Relaxed point defects in Ba5Hf3C2O10 (Pmma)

Each is one defect in a periodic cell, named by the atoms that it adds and removes. Nearby atoms may have rearranged, and its site needn't be the most stable one. Unless it was free, the lattice is the bulk crystal's, which may come from another functional.

Ba in place of one Hf atom (Ba31C12Hf17O60, charge +1, atomic moments summing to 2.7 μB), loosely relaxed in r2SCAN:
120
Lattice="8.3593 -4.1807 0 -8.3593 -8.3614 0 0 0 -19.4297" pbc="T T T"
O -2.055 -10.49 -19.385
O -4.007 -8.517 -19.351
O 0.061 -8.527 -19.424
Hf 2.059 -8.259 -19.416
Ba -6.449 -8.207 -19.366
O 2.099 -6.266 -19.377
O 6.215 -6.306 -19.406
O -5.625 -5.978 -19.415
O -0.02 -4.24 -19.416
Hf 2.057 -4.203 -19.406
O 4.139 -4.205 -19.406
Hf 6.148 -4.18 -19.379
O 2.029 -2.244 -19.352
Ba -4.24 -10.416 -17.351
O -2.103 -4.232 -17.361
O 6.446 -4.198 -17.371
O -2 -8.318 -17.34
O 2.064 -8.34 -17.272
Ba -4.103 -6.256 -17.291
Ba -0.002 -6.268 -17.298
Ba 4.147 -6.298 -17.307
O 2.07 -4.219 -17.27
Ba -0.003 -2.178 -17.285
Ba -0.058 -10.352 -17.199
O -6.683 -8.352 -16.987
O -2.105 -10.454 -15.325
O -4.212 -8.353 -15.268
O -2.082 -6.271 -15.263
O 6.264 -6.272 -15.313
O 4.179 -4.191 -15.281
Hf -2.108 -8.353 -15.232
O -0.002 -8.382 -15.192
O 4.173 -8.364 -15.231
Hf -2.093 -4.181 -15.235
O 0.003 -4.169 -15.239
Hf 2.095 -4.184 -15.161
Hf 6.263 -4.187 -15.223
Hf 2.09 -8.364 -15.142
O 2.081 -6.275 -15.148
O 2.099 -2.096 -15.076
O 2.092 -10.442 -15.046
Hf -6.275 -8.352 -14.988
O 8.341 -4.177 -15.008
Ba -4.076 -10.469 -13.252
Ba -0.083 -6.271 -13.284
Ba 4.256 -6.273 -13.269
Ba -0.134 -10.409 -13.234
O -2.127 -8.388 -13.225
Ba -4.051 -6.244 -13.239
O -2.09 -4.163 -13.229
O 6.191 -4.178 -13.22
Ba -0.125 -2.134 -13.241
O 2.093 -4.222 -13.052
O 2.099 -8.312 -13.034
O -6.221 -8.367 -12.927
Ba 2.102 -8.344 -10.431
Ba 2.101 -4.192 -10.443
C 0.054 -10.435 -10.333
Ba -6.249 -8.361 -10.326
C 0.04 -6.271 -10.347
C 4.149 -6.267 -10.344
C -4.214 -6.244 -10.327
C 0.056 -2.103 -10.326
C 4.145 -2.116 -10.336
C -0.047 -10.46 -9.085
C -4.12 -10.439 -9.087
C -4.126 -6.273 -9.078
C -0.04 -6.255 -9.096
C 4.233 -6.275 -9.093
C -0.05 -2.091 -9.078
Ba -2.079 -8.352 -9.003
Ba -2.091 -4.18 -8.997
Ba 6.261 -4.184 -9.019
O -2.025 -8.361 -6.398
O -2.097 -4.182 -6.371
O 6.236 -4.181 -6.394
O -6.297 -8.372 -6.304
Ba 0.112 -10.401 -6.178
O 2.12 -8.324 -6.207
Ba 0.126 -6.27 -6.156
Ba 4.069 -6.285 -6.172
Ba -4.261 -6.23 -6.167
O 2.132 -4.193 -6.193
Ba 0.108 -2.135 -6.164
Ba 4.087 -2.115 -6.17
O -2.061 -10.454 -4.28
Hf -6.268 -8.355 -4.285
O -4.155 -8.358 -4.329
Hf -2.086 -8.358 -4.311
O -2.078 -6.271 -4.266
Hf -2.082 -4.182 -4.278
Hf 6.28 -4.185 -4.347
O -2.068 -2.091 -4.271
O 2.085 -10.44 -4.213
Hf 2.1 -8.354 -4.185
O 0.004 -8.343 -4.224
O -4.159 -4.183 -4.182
O 0.005 -4.201 -4.216
Hf 2.11 -4.189 -4.177
O 4.212 -4.182 -4.169
O 8.346 -4.183 -4.232
O 2.093 -2.094 -4.185
O 2.115 -6.269 -4.142
O -6.096 -8.33 -2.3
Ba -0.08 -10.382 -2.223
O -2.07 -8.382 -2.155
Ba -0.002 -2.178 -2.157
O 2.059 -8.314 -2.072
Ba -4.113 -6.292 -2.145
Ba -0.021 -6.273 -2.132
Ba 4.191 -6.285 -2.104
O -2.066 -4.178 -2.134
O 2.073 -4.213 -2.067
O 6.146 -4.182 -2.145
Ba -4.213 -10.397 -2.047
O 7.987 -4.215 -0.765
O -2.075 -6.286 -0.051
Hf -2.07 -8.385 -0.008
O 4.187 -8.279 -0.003
Hf -2.054 -4.201 -0.02

Ba in place of one Hf atom (Ba31C12Hf17O60, charge -1, atomic moments summing to 0.9 μB), relaxed in r2SCAN:
120
Lattice="8.3593 -4.1807 0 -8.3593 -8.3614 0 0 0 -19.4297" pbc="T T T"
O -6.281 -8.413 -17.472
O -2.004 -8.369 -17.419
O 2.103 -8.322 -17.355
Ba 0.006 -6.288 -17.406
Ba 4.173 -6.272 -17.408
O -2.099 -4.197 -17.413
O 6.21 -4.189 -17.415
Ba 0.076 -10.545 -17.308
Ba -4.258 -10.376 -17.308
Ba -4.269 -6.372 -17.313
O 2.079 -4.151 -17.342
Ba 0.084 -2.013 -17.313
O -4.01 -8.372 -15.365
Hf -2.105 -4.206 -15.351
O -2.064 -10.47 -15.308
O 2.048 -10.295 -15.35
Hf -2.049 -8.368 -15.305
O -2.062 -6.269 -15.327
O 2.096 -6.272 -15.302
O 6.209 -6.303 -15.339
O 8.19 -4.275 -15.292
O -4.171 -4.193 -15.256
O -0.015 -4.202 -15.281
O 4.129 -4.215 -15.264
Hf 6.236 -4.203 -15.314
O 0.044 -8.307 -15.243
Hf 2.105 -8.332 -15.211
Hf 2.071 -4.233 -15.207
O 2.086 -2.264 -15.07
Ba -6.253 -8.316 -14.463
Ba -0.065 -6.284 -13.323
Ba 4.239 -6.294 -13.331
O -2.064 -4.175 -13.276
Ba -0.293 -2.232 -13.301
Ba 4.413 -2.245 -13.282
Ba -0.2 -10.344 -13.196
O -2.058 -8.373 -13.244
Ba -3.89 -6.185 -13.169
O 6.165 -4.186 -13.239
O 2.111 -8.254 -13.124
O 2.06 -4.347 -13.062
O -6.241 -7.313 -12.053
Ba 2.1 -8.59 -10.594
Ba 2.084 -4.253 -10.472
C 4.089 -6.388 -10.357
C 0.058 -2.131 -10.361
C 4.08 -2.128 -10.353
C 0.113 -6.408 -10.343
C -0.296 -10.28 -10.242
C -3.859 -6.071 -10.217
Ba -6.265 -8.262 -9.761
C -0.019 -10.563 -9.054
C -4.14 -10.436 -9.108
C 4.221 -6.284 -9.115
C -0.036 -6.24 -9.109
C -0.031 -2.043 -9.113
Ba -2.075 -8.331 -8.976
C -4.192 -6.331 -9.038
Ba 6.22 -4.191 -8.979
Ba -2.054 -4.149 -8.961
O -2.06 -8.364 -6.377
O -2.092 -4.183 -6.374
O 6.24 -4.192 -6.384
O -6.263 -8.378 -6.261
O 2.088 -8.359 -6.194
O 2.089 -4.19 -6.205
Ba 0.099 -10.444 -6.126
Ba -4.274 -6.263 -6.118
Ba 0.111 -6.274 -6.14
Ba 4.066 -6.281 -6.145
Ba 0.098 -2.102 -6.132
Ba 4.086 -2.109 -6.132
O -2.089 -10.459 -4.284
Hf -2.084 -8.366 -4.255
O -2.088 -6.276 -4.273
Hf -2.089 -4.185 -4.252
Hf 6.264 -4.189 -4.258
O -2.089 -2.096 -4.277
Hf -6.268 -8.37 -4.201
O -4.17 -8.368 -4.228
O -0.004 -8.366 -4.19
Hf 2.091 -8.363 -4.178
O -6.267 -6.278 -4.159
O -4.17 -4.184 -4.199
O -0.008 -4.186 -4.207
Hf 2.088 -4.188 -4.182
O 4.184 -4.186 -4.2
O 8.351 -4.188 -4.238
O 2.089 -2.097 -4.151
O 2.09 -6.276 -4.138
O -2.087 -8.373 -2.162
O -2.086 -4.184 -2.155
O 6.263 -4.187 -2.163
Ba -0.004 -10.464 -2.077
O -6.27 -8.36 -2.134
O 2.105 -8.362 -2.085
Ba -4.168 -6.285 -2.067
Ba -0.005 -6.276 -2.078
Ba 4.182 -6.273 -2.081
O 2.076 -4.202 -2.086
Ba -0.01 -2.091 -2.073
Ba 4.182 -2.091 -2.076
O -2.098 -10.46 -0.086
O -4.163 -8.369 -0.053
O 0.012 -8.369 -0.065
O -2.078 -6.281 -0.079
O 6.263 -6.276 -0.072
O 4.168 -4.197 -0.054
O 8.34 -4.184 -0.063
O 2.087 -2.107 -0.074
Hf -6.27 -8.371 -0.011
Hf -2.076 -8.38 -0.034
Hf 2.095 -8.373 -0.007
O -6.265 -6.268 -0.03
O 2.087 -6.275 -0.006
O -4.175 -4.178 -0.046
Hf -2.091 -4.189 -0.038
O -0.005 -4.19 -0.034
Hf 2.083 -4.177 -0.002
Hf 6.256 -4.177 -0.036

Ba in place of one C atom (Ba31C11Hf18O60, charge +2, atomic moments summing to 1 μB), loosely relaxed in r2SCAN:
120
Lattice="8.3593 -4.1807 0 -8.3593 -8.3614 0 0 0 -19.4297" pbc="T T T"
O -2.078 -10.452 -19.416
O -8.348 -8.361 -19.403
O -4.163 -8.364 -19.414
O 0.012 -8.361 -19.411
Hf 2.108 -8.356 -19.423
O -6.254 -6.269 -19.379
O 2.103 -6.27 -19.395
O -4.164 -4.18 -19.415
O 0.011 -4.181 -19.41
Hf 2.1 -4.185 -19.419
O 4.195 -4.178 -19.413
O 2.101 -2.092 -19.387
Ba 0.011 -10.439 -17.433
Ba -4.15 -6.264 -17.39
Ba -0.002 -6.277 -17.389
Ba 4.214 -6.262 -17.387
O -2.079 -4.18 -17.355
Ba 0.003 -2.096 -17.381
Ba 4.196 -2.102 -17.416
O -6.243 -8.369 -17.331
O -2.074 -8.346 -17.344
O 2.112 -8.324 -17.311
O 2.112 -4.207 -17.306
O 6.266 -4.195 -17.342
O -2.056 -10.451 -15.363
O 0.024 -12.513 -15.274
Hf -6.25 -8.366 -15.306
Hf -2.071 -8.397 -15.266
Hf 2.151 -8.321 -15.259
O 4.201 -8.337 -15.255
O -6.186 -6.268 -15.289
Hf -2.073 -4.18 -15.254
O 0.013 -4.207 -15.268
Hf 6.274 -4.144 -15.262
O -4.17 -8.397 -15.235
O 0.037 -8.362 -15.247
O -2.083 -6.297 -15.234
O 2.115 -6.272 -15.156
O 6.295 -6.243 -15.228
Hf 2.066 -4.217 -15.245
O 4.179 -4.167 -15.207
O 2.055 -2.092 -15.245
Ba 0.284 -10.443 -13.587
Ba 3.936 -2.088 -13.471
Ba -4.058 -6.26 -13.295
Ba -0.08 -6.269 -13.3
Ba 4.286 -6.286 -13.284
Ba -0.094 -2.101 -13.309
O -2.038 -8.553 -13.169
O -2.073 -4.184 -13.239
O 6.326 -3.977 -13.163
O 2.134 -8.437 -13.097
O -6.281 -8.332 -13.123
O 2.047 -4.13 -13.096
Ba -1.973 -10.441 -11.459
Ba 2.078 -8.391 -10.433
Ba -6.361 -8.295 -10.436
Ba 2.011 -4.204 -10.441
C -4.243 -6.309 -10.323
C 0.004 -6.348 -10.332
C 4.079 -6.266 -10.322
C 3.901 -2.052 -10.307
C 0.001 -2.041 -10.33
C -0.074 -10.444 -9.598
C -4.058 -10.454 -9.117
C -4.164 -6.287 -9.07
C -0.049 -6.273 -9.08
C 4.191 -6.272 -9.072
C -0.051 -2.092 -9.077
Ba -2.116 -4.184 -8.948
Ba -2.088 -8.254 -8.7
Ba 6.251 -4.299 -8.7
O -2.058 -8.358 -6.28
O -2.087 -4.182 -6.337
O 6.279 -4.188 -6.28
O 2.067 -8.384 -6.161
O -6.279 -8.347 -6.17
O 2.115 -4.172 -6.152
Ba 0.131 -10.452 -6.11
Ba -4.293 -6.25 -6.08
Ba 4.063 -6.295 -6.079
Ba 0.124 -6.243 -6.084
Ba 0.13 -2.116 -6.087
Ba 4.068 -2.097 -6.081
O -2.08 -10.452 -4.214
O -4.165 -8.362 -4.159
Hf -2.08 -8.361 -4.183
O -2.081 -6.271 -4.206
O -4.167 -4.185 -4.16
Hf -2.082 -4.181 -4.223
O 0.002 -4.18 -4.157
Hf 6.282 -4.182 -4.183
O -2.08 -2.092 -4.207
O 0.001 -12.537 -4.149
O 2.086 -10.453 -4.091
Hf -6.264 -8.36 -4.15
O -0.001 -8.368 -4.139
Hf 2.088 -8.364 -4.139
O 2.098 -6.273 -4.095
Hf 2.106 -4.18 -4.135
O 4.199 -4.179 -4.137
O 2.101 -2.088 -4.09
Ba -4.168 -10.453 -2.059
Ba 0.008 -10.45 -2.059
O -2.083 -8.364 -2.085
Ba -4.164 -6.263 -2.058
Ba 0.005 -6.264 -2.058
Ba 4.199 -6.277 -2.056
O -2.079 -4.181 -2.1
O 6.287 -4.178 -2.084
Ba 0.006 -2.099 -2.058
O -6.259 -8.358 -2.043
O 2.104 -8.363 -2.038
O 2.097 -4.18 -2.035
Hf -6.254 -8.362 -0.006
Hf -2.078 -8.358 -0.009
O -2.072 -6.271 -0.003
Hf -2.078 -4.18 -0.015
Hf 6.283 -4.184 -0.009
O -2.075 -2.089 0

Ba in place of one C atom (Ba31C11Hf18O60, charge +1, atomic moments summing to 0.5 μB), loosely relaxed in r2SCAN:
120
Lattice="8.3593 -4.1807 0 -8.3593 -8.3614 0 0 0 -19.4297" pbc="T T T"
O -2.073 -10.451 -19.422
O -8.344 -8.36 -19.409
O -4.162 -8.364 -19.422
O 0.015 -8.363 -19.415
Hf 2.109 -8.357 -19.424
O -6.251 -6.269 -19.385
O 2.107 -6.27 -19.404
O -4.162 -4.178 -19.422
O 0.013 -4.18 -19.417
Hf 2.1 -4.183 -19.417
O 4.196 -4.18 -19.418
O 2.106 -2.092 -19.394
Ba -4.155 -10.46 -17.402
Ba 0.011 -10.444 -17.409
O -2.072 -8.347 -17.352
Ba -4.149 -6.267 -17.378
Ba 0 -6.278 -17.382
Ba 4.211 -6.26 -17.371
O -2.076 -4.176 -17.361
Ba 0.002 -2.089 -17.377
O -6.238 -8.371 -17.335
O 2.115 -8.328 -17.321
O 2.112 -4.2 -17.31
O 6.264 -4.195 -17.35
O -2.065 -10.451 -15.355
O 0.022 -12.516 -15.285
Hf -6.254 -8.366 -15.288
Hf -2.07 -8.395 -15.255
O 0.035 -8.366 -15.264
O 4.198 -8.339 -15.262
O -6.199 -6.268 -15.286
O -2.084 -6.293 -15.253
Hf -2.075 -4.181 -15.253
O 0.013 -4.201 -15.267
O 2.06 -2.092 -15.252
O -4.17 -8.398 -15.242
Hf 2.143 -8.326 -15.249
O 2.112 -6.271 -15.172
Hf 2.072 -4.21 -15.232
O 4.179 -4.162 -15.214
Hf 6.273 -4.146 -15.247
O -2.065 -2.067 -15.245
Ba 0.255 -10.448 -13.54
Ba 3.941 -2.078 -13.442
Ba -4.067 -6.263 -13.286
Ba -0.085 -6.277 -13.293
Ba 4.278 -6.294 -13.274
Ba -0.094 -2.092 -13.292
O -2.038 -8.507 -13.188
O -2.082 -4.184 -13.241
O 6.326 -4.021 -13.18
O 2.111 -8.432 -13.114
O -6.291 -8.335 -13.14
O 2.064 -4.136 -13.102
Ba -1.964 -10.436 -11.381
Ba 1.968 -8.426 -10.366
Ba -6.445 -8.266 -10.352
Ba 2.036 -4.211 -10.424
C -4.27 -6.312 -10.323
C -0.007 -6.278 -10.32
C 4.072 -6.28 -10.316
C -0.003 -2.114 -10.319
C 3.89 -2.044 -10.282
C -0.139 -10.45 -9.667
C -4.063 -10.457 -9.093
C -4.202 -6.274 -9.069
C 4.174 -6.28 -9.064
C -0.054 -6.215 -9.068
C -0.052 -2.158 -9.067
Ba -2.148 -4.184 -8.969
Ba -2.052 -8.266 -8.739
Ba 6.303 -4.278 -8.742
O -2.036 -8.355 -6.273
O -2.089 -4.186 -6.327
O 6.307 -4.186 -6.273
Ba 0.145 -10.448 -6.171
O -6.276 -8.355 -6.178
O 2.078 -8.377 -6.169
O 2.121 -4.173 -6.151
Ba -4.272 -6.257 -6.085
Ba 4.076 -6.284 -6.093
Ba 0.131 -6.238 -6.09
Ba 0.135 -2.124 -6.089
Ba 4.09 -2.099 -6.096
O -2.072 -10.452 -4.201
Hf -6.258 -8.359 -4.16
O -4.158 -8.363 -4.164
Hf -2.069 -8.363 -4.192
O -2.071 -6.269 -4.2
O -4.162 -4.183 -4.161
Hf -2.078 -4.18 -4.223
O 0.009 -4.181 -4.156
Hf 6.294 -4.18 -4.191
O -2.072 -2.093 -4.204
O -8.348 -8.357 -4.145
O 0.009 -8.367 -4.135
Hf 2.093 -8.365 -4.148
O -6.264 -6.272 -4.104
O 2.105 -6.273 -4.094
Hf 2.114 -4.18 -4.137
O 4.206 -4.179 -4.139
O 2.11 -2.089 -4.091
Ba -4.159 -10.452 -2.061
Ba 0.014 -10.45 -2.062
O -6.252 -8.356 -2.05
O -2.079 -8.364 -2.086
Ba -4.16 -6.265 -2.066
Ba 0.005 -6.266 -2.057
Ba 4.202 -6.274 -2.066
O -2.077 -4.178 -2.099
O 6.292 -4.179 -2.084
Ba 0.01 -2.096 -2.059
O 2.108 -8.365 -2.045
O 2.101 -4.181 -2.038
Hf -6.253 -8.361 -0.006
Hf -2.075 -8.358 -0.007
O -2.072 -6.27 -0.011
Hf -2.075 -4.181 -0.013
Hf 6.286 -4.182 -0.006
O -2.078 -2.09 -0.007

Ba in place of one O atom (Ba31C12Hf18O59, charge +4), relaxed in r2SCAN:
120
Lattice="8.3593 -4.1807 0 -8.3593 -8.3614 0 0 0 -19.4297" pbc="T T T"
O 2.078 -10.46 -19.422
O -0.022 -8.36 -19.42
O 4.184 -4.183 -19.42
O 2.084 -2.083 -19.423
O 2.08 -6.271 -19.347
Ba -0.062 -10.399 -17.46
Ba -4.152 -6.226 -17.472
Ba -0.043 -2.136 -17.472
Ba 4.223 -2.144 -17.461
O -6.276 -8.361 -17.379
O -2.17 -8.366 -17.394
Ba 0.012 -6.279 -17.401
Ba 4.15 -6.263 -17.402
O -2.098 -4.181 -17.417
O 6.332 -4.177 -17.394
O 2.077 -8.463 -17.285
O 2.086 -4.08 -17.285
Hf -6.278 -8.361 -15.475
O -2.099 -6.267 -15.353
O 6.259 -6.275 -15.353
Hf -2.098 -4.18 -15.372
O -2.1 -10.452 -15.344
O -0.016 -8.382 -15.281
Hf -2.139 -8.344 -15.318
O -4.2 -4.212 -15.275
O 4.179 -4.16 -15.282
Hf 6.301 -4.199 -15.319
O 0.003 -4.149 -15.275
Hf 2.079 -8.381 -15.195
O 2.081 -6.271 -15.204
Hf 2.083 -4.16 -15.195
O -8.303 -8.366 -15.103
O -4.254 -8.356 -15.099
O -6.282 -6.38 -14.887
O 2.084 -1.981 -14.887
Ba -0.267 -10.257 -13.33
O -2.083 -8.361 -13.277
Ba -0.053 -6.275 -13.348
Ba 4.216 -6.267 -13.347
Ba -3.873 -6.09 -13.296
O -2.099 -4.18 -13.302
O 6.247 -4.181 -13.278
Ba -0.325 -2.27 -13.297
Ba 4.429 -2.286 -13.33
O 2.069 -8.329 -13.07
O 2.098 -4.212 -13.07
Ba -6.274 -8.36 -11.955
C 0.36 -10.825 -10.407
C -4.552 -10.075 -10.407
Ba 2.089 -8.348 -10.444
C -4.564 -6.652 -10.39
C 0.011 -6.269 -10.387
C 4.159 -6.273 -10.387
Ba 2.082 -4.195 -10.445
C 0.374 -1.713 -10.392
C -0.038 -10.47 -9.269
C -4.154 -10.439 -9.271
C -4.152 -6.274 -9.264
C -0.036 -2.084 -9.263
C -0.057 -6.257 -9.133
C 4.227 -6.286 -9.134
Ba -2.058 -8.352 -8.986
Ba 6.225 -4.191 -8.985
Ba -2.097 -4.181 -8.939
Ba -6.275 -8.361 -8.593
O -2.109 -8.373 -6.386
O -2.096 -4.183 -6.365
O 6.272 -4.17 -6.385
O -6.278 -8.363 -6.253
O 2.084 -8.377 -6.196
O 2.077 -4.163 -6.195
Ba 0.011 -10.356 -6.096
Ba 0.111 -6.269 -6.147
Ba 4.053 -6.273 -6.148
Ba -4.217 -6.172 -6.097
Ba 0.02 -2.188 -6.093
Ba 4.154 -2.188 -6.096
O -2.099 -10.452 -4.259
Hf -2.113 -8.348 -4.257
O -2.111 -6.268 -4.263
Hf 6.277 -4.195 -4.257
O -2.086 -2.094 -4.262
O 2.078 -10.458 -4.154
Hf -6.278 -8.362 -4.174
O -4.192 -8.358 -4.229
O -0.026 -8.359 -4.198
Hf 2.076 -8.357 -4.182
O -4.181 -4.183 -4.185
Hf -2.098 -4.181 -4.238
O -0.015 -4.18 -4.183
Hf 2.088 -4.185 -4.181
O 4.189 -4.183 -4.197
O 8.355 -4.184 -4.229
O 2.085 -2.084 -4.152
O 2.081 -6.271 -4.13
Ba -0.027 -10.432 -2.108
O -6.278 -8.361 -2.113
O -2.109 -8.361 -2.147
O 2.067 -8.358 -2.057
Ba -4.185 -6.254 -2.104
Ba -0.002 -6.277 -2.095
Ba 4.166 -6.268 -2.096
O -2.098 -4.182 -2.143
O 2.095 -4.185 -2.056
O 6.272 -4.182 -2.146
Ba -0.01 -2.106 -2.106
Ba 4.19 -2.111 -2.109
Hf -6.278 -8.362 -0.1
Hf -2.115 -8.351 -0.07
Hf -2.098 -4.181 -0.078
Hf 6.278 -4.192 -0.07
O -2.099 -10.452 -0.041
O -4.199 -8.36 -0.039
Hf 2.076 -8.368 -0.008
O 4.168 -8.362 -0.01
O -2.108 -6.269 -0.045
O -0.006 -4.179 -0.011
Hf 2.086 -4.175 -0.008
O -2.088 -2.093 -0.046
O 0.003 -0.002 -0.038

Ba in place of one O atom (Ba31C12Hf18O59, charge +3, atomic moments summing to 0.4 μB), loosely relaxed in r2SCAN:
120
Lattice="8.3593 -4.1807 0 -8.3593 -8.3614 0 0 0 -19.4297" pbc="T T T"
O -0.021 -8.36 -19.421
O -6.281 -6.281 -19.425
O 2.081 -6.271 -19.355
O 4.184 -4.182 -19.42
O 2.084 -2.08 -19.425
Ba -4.149 -6.225 -17.457
Ba -0.046 -2.137 -17.457
Ba -0.061 -10.398 -17.449
O -6.278 -8.361 -17.378
O -2.167 -8.366 -17.393
Ba 0.014 -6.279 -17.393
Ba 4.15 -6.263 -17.393
O -2.098 -4.181 -17.411
O 6.332 -4.176 -17.393
Ba 4.225 -2.145 -17.449
O 2.083 -8.464 -17.299
O 2.08 -4.078 -17.3
Hf -6.278 -8.361 -15.473
Hf -2.097 -4.18 -15.351
O -2.098 -10.451 -15.343
O -0.011 -8.385 -15.299
Hf -2.128 -8.348 -15.305
O -2.098 -6.268 -15.348
O 6.26 -6.273 -15.348
O -4.198 -4.212 -15.278
O 4.175 -4.156 -15.3
Hf 6.292 -4.194 -15.305
O 0.003 -4.149 -15.277
Hf 2.08 -8.381 -15.196
O 2.082 -6.271 -15.24
Hf 2.084 -4.161 -15.196
O -8.304 -8.365 -15.101
O -4.251 -8.357 -15.101
O -6.278 -6.374 -14.91
O 2.082 -1.987 -14.911
Ba -0.243 -10.28 -13.305
O -2.048 -8.368 -13.276
Ba -0.042 -6.28 -13.34
Ba 4.206 -6.262 -13.34
Ba -3.888 -6.114 -13.275
O -2.097 -4.18 -13.292
O 6.212 -4.173 -13.276
Ba 4.406 -2.261 -13.306
Ba -0.306 -2.247 -13.276
O 2.067 -8.297 -13.098
O 2.099 -4.245 -13.099
Ba -6.277 -8.361 -11.914
C 0.329 -10.838 -10.391
C -4.523 -10.065 -10.391
Ba 2.084 -8.38 -10.432
C -4.53 -6.663 -10.371
C 0.019 -6.272 -10.388
C 4.147 -6.271 -10.387
Ba 2.082 -4.163 -10.433
C 0.335 -1.7 -10.372
C 4.185 -2.116 -9.25
C -0.019 -10.429 -9.249
C -4.173 -6.244 -9.236
C -0.02 -2.117 -9.235
Ba -2.091 -8.363 -9.05
C -0.077 -6.265 -9.136
C 4.243 -6.279 -9.135
Ba -2.096 -4.181 -8.959
Ba 6.256 -4.181 -9.05
Ba -6.277 -8.362 -8.609
O -2.111 -8.377 -6.381
O -2.097 -4.181 -6.355
O 6.273 -4.168 -6.38
O -6.278 -8.363 -6.255
O 2.085 -8.36 -6.193
Ba 0.109 -6.272 -6.163
Ba 4.055 -6.27 -6.162
O 2.076 -4.182 -6.192
Ba 0.007 -10.35 -6.121
Ba -4.216 -6.169 -6.115
Ba 0.02 -2.192 -6.114
Ba 4.156 -2.194 -6.122
O -2.099 -10.452 -4.257
Hf -2.117 -8.349 -4.269
O -2.112 -6.268 -4.26
Hf 6.28 -4.194 -4.268
O -2.085 -2.094 -4.259
O 2.077 -10.457 -4.158
Hf -6.277 -8.362 -4.185
O -4.193 -8.358 -4.226
O -0.027 -8.36 -4.199
Hf 2.076 -8.356 -4.184
O -4.181 -4.182 -4.182
Hf -2.098 -4.181 -4.24
O -0.016 -4.179 -4.181
Hf 2.087 -4.187 -4.184
O 4.189 -4.183 -4.199
O 2.086 -2.085 -4.157
O -0.003 -0.004 -4.225
O 2.081 -6.271 -4.118
Ba -0.032 -10.432 -2.112
O -6.277 -8.362 -2.116
O -2.11 -8.361 -2.145
O 2.066 -8.362 -2.058
Ba -4.183 -6.256 -2.107
Ba -0.007 -6.277 -2.097
Ba 4.171 -6.266 -2.097
O -2.099 -4.182 -2.138
O 2.097 -4.181 -2.058
O 6.272 -4.182 -2.145
Ba -0.013 -2.106 -2.107
Ba 4.196 -2.111 -2.112
Hf -6.277 -8.361 -0.102
Hf -2.114 -8.352 -0.066
Hf -2.098 -4.181 -0.07
Hf 6.278 -4.191 -0.066
O -2.098 -10.452 -0.038
O -4.199 -8.36 -0.036
Hf 2.078 -8.369 -0.006
O 4.169 -8.363 -0.012
O -2.109 -6.269 -0.041
O -0.006 -4.179 -0.012
Hf 2.086 -4.174 -0.005
O -2.087 -2.093 -0.042
O 0.004 -0.002 -0.037
